Relaxed surfaces of NiWO4 (P2/c)

Miller indices refer to the conventional cell with roughly a = 4.6 Å, b = 5.7 Å, c = 4.9 Å, beta = 90.0°. A slab's termination, or an adsorbate's site, needn't be the most stable one. Unless it was free, the lattice is the bulk crystal's, which may come from another functional.

A (010) slab with CO added as an adsorbate (1 C, 16 Ni, 65 O and 16 W atoms), relaxed in r2SCAN+U with the first 32 atoms held:
98
Lattice="-9.8361 0 0 -4.9126 -9.2214 0 0 0 24.6957" pbc="T T F"
O -10.176 -8.051 6.151
O -5.258 -8.051 6.152
O -11.952 -5.781 6.151
O -7.034 -5.781 6.151
O -10.178 -3.44 6.152
O -5.261 -3.44 6.152
O -7.037 -1.17 6.151
O -2.118 -1.171 6.151
Ni -8.607 -4.611 6.541
Ni -3.688 -4.611 6.541
Ni -8.61 0 6.54
Ni -3.691 0 6.54
W -11.064 -6.916 7.204
W -6.146 -6.916 7.205
W -6.149 -2.304 7.204
W -1.231 -2.305 7.205
O -12.609 -7.953 7.675
O -7.69 -7.953 7.674
O -9.519 -5.879 7.675
O -4.601 -5.879 7.675
O -7.693 -3.342 7.675
O -2.776 -3.342 7.675
O -9.522 -1.269 7.675
O -4.604 -1.268 7.674
O -10.163 -7.918 8.887
O -5.245 -7.918 8.888
O -11.965 -5.915 8.887
O -7.047 -5.915 8.888
O -10.165 -3.308 8.888
O -5.247 -3.308 8.888
O -7.049 -1.305 8.887
O -2.131 -1.305 8.887
W -8.605 -6.917 9.312
W -3.686 -6.918 9.311
W -8.608 -2.306 9.311
W -3.69 -2.306 9.312
Ni -6.147 -9.218 10.203
Ni -11.066 -4.614 10.198
Ni -6.147 -4.612 10.203
Ni -6.147 -0.003 10.204
O -12.76 -8.115 10.421
O -7.846 -8.11 10.427
O -9.362 -5.719 10.423
O -4.446 -5.722 10.424
O -7.847 -3.502 10.423
O -2.931 -3.505 10.423
O -9.369 -1.107 10.421
O -4.448 -1.11 10.425
O -10.294 -8.115 11.769
O -5.387 -8.102 11.772
O -11.814 -5.723 11.774
O -6.901 -5.712 11.787
O -10.313 -3.5 11.761
O -5.391 -3.508 11.776
O -6.907 -1.116 11.775
O -1.999 -1.103 11.768
Ni -8.604 -9.22 12.003
Ni -8.606 -4.608 11.991
Ni -3.687 -4.619 11.992
Ni -8.608 0 11.984
W -11.047 -6.917 12.885
W -6.131 -6.907 12.895
W -6.161 -2.32 12.889
W -1.242 -2.309 12.873
O -12.603 -7.934 13.294
O -7.692 -7.9 13.322
O -9.492 -5.907 13.307
O -4.569 -5.921 13.315
O -7.723 -3.305 13.307
O -2.8 -3.311 13.298
O -9.523 -1.297 13.291
O -4.601 -1.313 13.315
O -5.224 -7.969 14.511
O -10.127 -7.947 14.517
O -11.963 -5.898 14.519
O -5.246 -3.357 14.528
O -10.184 -3.331 14.502
O -7.069 -1.28 14.533
O -2.164 -1.267 14.512
O -7.03 -5.85 14.568
W -13.495 -6.96 14.983
W -8.585 -6.892 14.995
W -8.645 -2.28 14.98
W -3.697 -2.317 14.981
Ni -6.171 -9.212 15.647
Ni -11.066 -4.613 15.646
Ni -6.123 -0.009 15.64
Ni -6.129 -4.582 15.793
O -12.605 -8.093 16.035
O -9.497 -5.773 16.046
O -2.81 -3.456 16.038
O -9.535 -1.149 16.036
O -7.723 -8.041 16.057
O -4.521 -5.856 16.068
O -7.838 -3.437 16.052
O -4.578 -1.194 16.057
C -5.57 -3.806 17.499
O -5.31 -3.437 18.529

A (010) slab with H2O added as an adsorbate (2 H, 16 Ni, 65 O and 16 W atoms, net moment 2 μB), relaxed in r2SCAN+U with the first 32 atoms held:
99
Lattice="-9.8361 0 0 -4.9126 -9.2214 0 0 0 24.6957" pbc="T T F"
O -10.176 -8.051 6.151
O -5.258 -8.051 6.152
O -11.952 -5.781 6.151
O -7.034 -5.781 6.151
O -10.178 -3.44 6.152
O -5.261 -3.44 6.152
O -7.037 -1.17 6.151
O -2.118 -1.171 6.151
Ni -8.607 -4.611 6.541
Ni -3.688 -4.611 6.541
Ni -8.61 0 6.54
Ni -3.691 0 6.54
W -11.064 -6.916 7.204
W -6.146 -6.916 7.205
W -6.149 -2.304 7.204
W -1.231 -2.305 7.205
O -12.609 -7.953 7.675
O -7.69 -7.953 7.674
O -9.519 -5.879 7.675
O -4.601 -5.879 7.675
O -7.693 -3.342 7.675
O -2.776 -3.342 7.675
O -9.522 -1.269 7.675
O -4.604 -1.268 7.674
O -10.163 -7.918 8.887
O -5.245 -7.918 8.888
O -11.965 -5.915 8.887
O -7.047 -5.915 8.888
O -10.165 -3.308 8.888
O -5.247 -3.308 8.888
O -7.049 -1.305 8.887
O -2.131 -1.305 8.887
W -8.605 -6.916 9.312
W -3.687 -6.917 9.312
W -8.609 -2.306 9.311
W -3.689 -2.309 9.312
Ni -11.066 -4.615 10.21
Ni -6.147 -4.61 10.198
Ni -6.151 -0.002 10.198
Ni -1.233 -0.003 10.201
O -12.764 -8.116 10.42
O -7.845 -8.115 10.421
O -9.36 -5.715 10.421
O -4.444 -5.719 10.426
O -7.846 -3.497 10.427
O -2.93 -3.503 10.426
O -9.368 -1.111 10.425
O -4.449 -1.112 10.424
O -10.299 -8.112 11.751
O -5.389 -8.114 11.762
O -11.813 -5.719 11.783
O -6.903 -5.711 11.769
O -10.308 -3.492 11.773
O -5.393 -3.495 11.77
O -6.91 -1.104 11.786
O -1.989 -1.111 11.784
Ni -8.607 -4.599 11.995
Ni -3.68 -4.621 11.997
Ni -8.613 -0.003 11.991
Ni -3.691 -0.006 11.989
W -11.05 -6.935 12.888
W -6.149 -6.917 12.874
W -11.062 -2.305 12.896
W -6.145 -2.306 12.887
O -12.627 -7.922 13.288
O -7.704 -7.923 13.29
O -9.5 -5.877 13.289
O -4.584 -5.932 13.311
O -7.709 -3.282 13.329
O -2.788 -3.319 13.314
O -9.51 -1.302 13.326
O -4.59 -1.314 13.315
O -5.25 -7.976 14.503
O -10.12 -7.936 14.451
O -11.979 -5.914 14.538
O -7.064 -5.897 14.512
O -5.239 -3.381 14.498
O -10.152 -3.344 14.529
O -2.168 -1.282 14.537
O -7.057 -1.25 14.582
W -8.637 -6.928 14.949
W -13.529 -6.96 14.974
W -8.607 -2.305 15.021
W -3.704 -2.34 14.982
Ni -11.08 -4.617 15.64
Ni -6.148 -4.64 15.647
Ni -1.252 -0.006 15.651
Ni -6.265 -0.165 15.907
O -12.678 -8.143 16.011
O -7.769 -8.082 16.04
O -4.575 -5.824 16.039
O -2.814 -3.466 16.044
O -4.66 -1.264 16.047
O -9.539 -5.827 16.055
O -7.729 -3.463 16.057
O -9.529 -1.19 16.067
H -9.401 -8.578 17.265
H -10.462 -7.456 17.257
O -10.356 -8.413 17.386

A (010) slab with H2O added as an adsorbate (2 H, 16 Ni, 65 O and 16 W atoms), relaxed in r2SCAN+U with the first 32 atoms held:
99
Lattice="-9.8361 0 0 -4.9126 -9.2214 0 0 0 24.6957" pbc="T T F"
O -10.176 -8.051 6.151
O -5.258 -8.051 6.152
O -11.952 -5.781 6.151
O -7.034 -5.781 6.151
O -10.178 -3.44 6.152
O -5.261 -3.44 6.152
O -7.037 -1.17 6.151
O -2.118 -1.171 6.151
Ni -8.607 -4.611 6.541
Ni -3.688 -4.611 6.541
Ni -8.61 0 6.54
Ni -3.691 0 6.54
W -11.064 -6.916 7.204
W -6.146 -6.916 7.205
W -6.149 -2.304 7.204
W -1.231 -2.305 7.205
O -12.609 -7.953 7.675
O -7.69 -7.953 7.674
O -9.519 -5.879 7.675
O -4.601 -5.879 7.675
O -7.693 -3.342 7.675
O -2.776 -3.342 7.675
O -9.522 -1.269 7.675
O -4.604 -1.268 7.674
O -10.163 -7.918 8.887
O -5.245 -7.918 8.888
O -11.965 -5.915 8.887
O -7.047 -5.915 8.888
O -10.165 -3.308 8.888
O -5.247 -3.308 8.888
O -7.049 -1.305 8.887
O -2.131 -1.305 8.887
W -8.605 -6.917 9.312
W -3.687 -6.916 9.311
W -8.608 -2.307 9.312
W -3.689 -2.307 9.311
Ni -11.063 -4.614 10.204
Ni -6.149 -4.607 10.204
Ni -6.15 -0.002 10.201
Ni -1.233 -0.003 10.199
O -12.763 -8.112 10.423
O -7.846 -8.115 10.423
O -9.363 -5.721 10.426
O -4.448 -5.718 10.422
O -7.847 -3.5 10.426
O -2.928 -3.504 10.421
O -9.365 -1.108 10.422
O -4.448 -1.111 10.424
O -10.305 -8.117 11.772
O -5.39 -8.111 11.763
O -11.822 -5.726 11.775
O -6.913 -5.716 11.771
O -10.298 -3.504 11.765
O -5.391 -3.492 11.775
O -6.905 -1.101 11.783
O -1.983 -1.112 11.772
Ni -8.606 -4.609 12
Ni -3.687 -4.609 11.987
Ni -8.61 0 11.991
Ni -3.689 -0.008 11.993
W -11.076 -6.932 12.887
W -6.149 -6.918 12.875
W -11.054 -2.309 12.882
W -6.14 -2.295 12.895
O -12.637 -7.916 13.308
O -7.711 -7.921 13.303
O -9.514 -5.917 13.316
O -4.601 -5.907 13.295
O -7.698 -3.297 13.316
O -2.772 -3.32 13.295
O -9.499 -1.298 13.306
O -4.575 -1.309 13.316
O -10.157 -7.967 14.514
O -5.256 -7.942 14.51
O -11.983 -5.888 14.527
O -7.082 -5.88 14.519
O -10.136 -3.338 14.512
O -5.231 -3.349 14.519
O -2.135 -1.28 14.516
O -7.045 -1.251 14.554
W -8.618 -6.928 14.967
W -3.712 -6.898 14.99
W -8.588 -2.285 14.993
W -3.671 -2.333 14.987
Ni -11.051 -4.61 15.631
Ni -6.168 -4.603 15.649
Ni -1.228 -0.006 15.641
Ni -11.055 -9.196 15.79
O -7.739 -8.072 16.041
O -4.606 -5.764 16.041
O -2.776 -3.47 16.034
O -9.501 -1.164 16.043
O -12.713 -8.035 16.059
O -9.512 -5.823 16.07
O -7.73 -3.44 16.052
O -4.524 -1.226 16.076
H -9.35 -8.581 17.437
H -10.293 -7.37 17.413
O -10.289 -8.336 17.483

A (010) slab (16 Ni, 64 O and 16 W atoms), relaxed in r2SCAN+U with the first 32 atoms held:
96
Lattice="-9.8361 0 0 -4.9126 -9.2214 0 0 0 24.6957" pbc="T T F"
O -10.176 -8.051 6.151
O -5.258 -8.051 6.152
O -11.952 -5.781 6.151
O -7.034 -5.781 6.151
O -10.178 -3.44 6.152
O -5.261 -3.44 6.152
O -7.037 -1.17 6.151
O -2.118 -1.171 6.151
Ni -8.607 -4.611 6.541
Ni -3.688 -4.611 6.541
Ni -8.61 0 6.54
Ni -3.691 0 6.54
W -11.064 -6.916 7.204
W -6.146 -6.916 7.205
W -6.149 -2.304 7.204
W -1.231 -2.305 7.205
O -12.609 -7.953 7.675
O -7.69 -7.953 7.674
O -9.519 -5.879 7.675
O -4.601 -5.879 7.675
O -7.693 -3.342 7.675
O -2.776 -3.342 7.675
O -9.522 -1.269 7.675
O -4.604 -1.268 7.674
O -10.163 -7.918 8.887
O -5.245 -7.918 8.888
O -11.965 -5.915 8.887
O -7.047 -5.915 8.888
O -10.165 -3.308 8.888
O -5.247 -3.308 8.888
O -7.049 -1.305 8.887
O -2.131 -1.305 8.887
W -8.605 -6.917 9.312
W -3.687 -6.917 9.312
W -8.608 -2.307 9.312
W -3.69 -2.306 9.312
Ni -11.065 -4.611 10.202
Ni -6.147 -4.612 10.202
Ni -6.15 -0.001 10.201
Ni -1.232 -0.001 10.201
O -12.764 -8.113 10.424
O -7.845 -8.113 10.424
O -9.364 -5.72 10.424
O -4.446 -5.72 10.424
O -7.848 -3.503 10.424
O -2.93 -3.502 10.424
O -9.366 -1.109 10.423
O -4.449 -1.109 10.423
O -10.304 -8.113 11.771
O -5.386 -8.113 11.771
O -11.823 -5.72 11.771
O -6.905 -5.72 11.772
O -10.307 -3.502 11.771
O -5.389 -3.502 11.771
O -6.908 -1.109 11.772
O -1.99 -1.109 11.771
Ni -8.606 -4.611 11.994
Ni -3.688 -4.611 11.994
Ni -8.609 -0.001 11.994
Ni -3.691 -0.001 11.994
W -11.064 -6.917 12.883
W -6.146 -6.917 12.883
W -6.148 -2.306 12.883
W -1.231 -2.306 12.884
O -12.621 -7.917 13.307
O -7.703 -7.918 13.307
O -9.506 -5.916 13.307
O -4.588 -5.916 13.308
O -7.707 -3.306 13.308
O -2.788 -3.307 13.308
O -9.509 -1.304 13.308
O -4.591 -1.305 13.307
O -10.15 -7.953 14.52
O -5.232 -7.953 14.521
O -11.979 -5.878 14.52
O -7.061 -5.878 14.52
O -10.152 -3.343 14.52
O -5.235 -3.343 14.52
O -7.063 -1.268 14.521
O -2.145 -1.268 14.52
W -8.605 -6.915 14.992
W -3.687 -6.914 14.991
W -8.608 -2.305 14.992
W -3.69 -2.305 14.992
Ni -11.064 -9.22 15.655
Ni -11.066 -4.61 15.655
Ni -6.148 -4.61 15.655
Ni -1.232 0 15.655
O -12.635 -8.05 16.044
O -7.718 -8.051 16.044
O -9.494 -5.78 16.045
O -4.575 -5.78 16.045
O -7.72 -3.44 16.044
O -2.802 -3.44 16.044
O -9.496 -1.17 16.044
O -4.578 -1.17 16.044
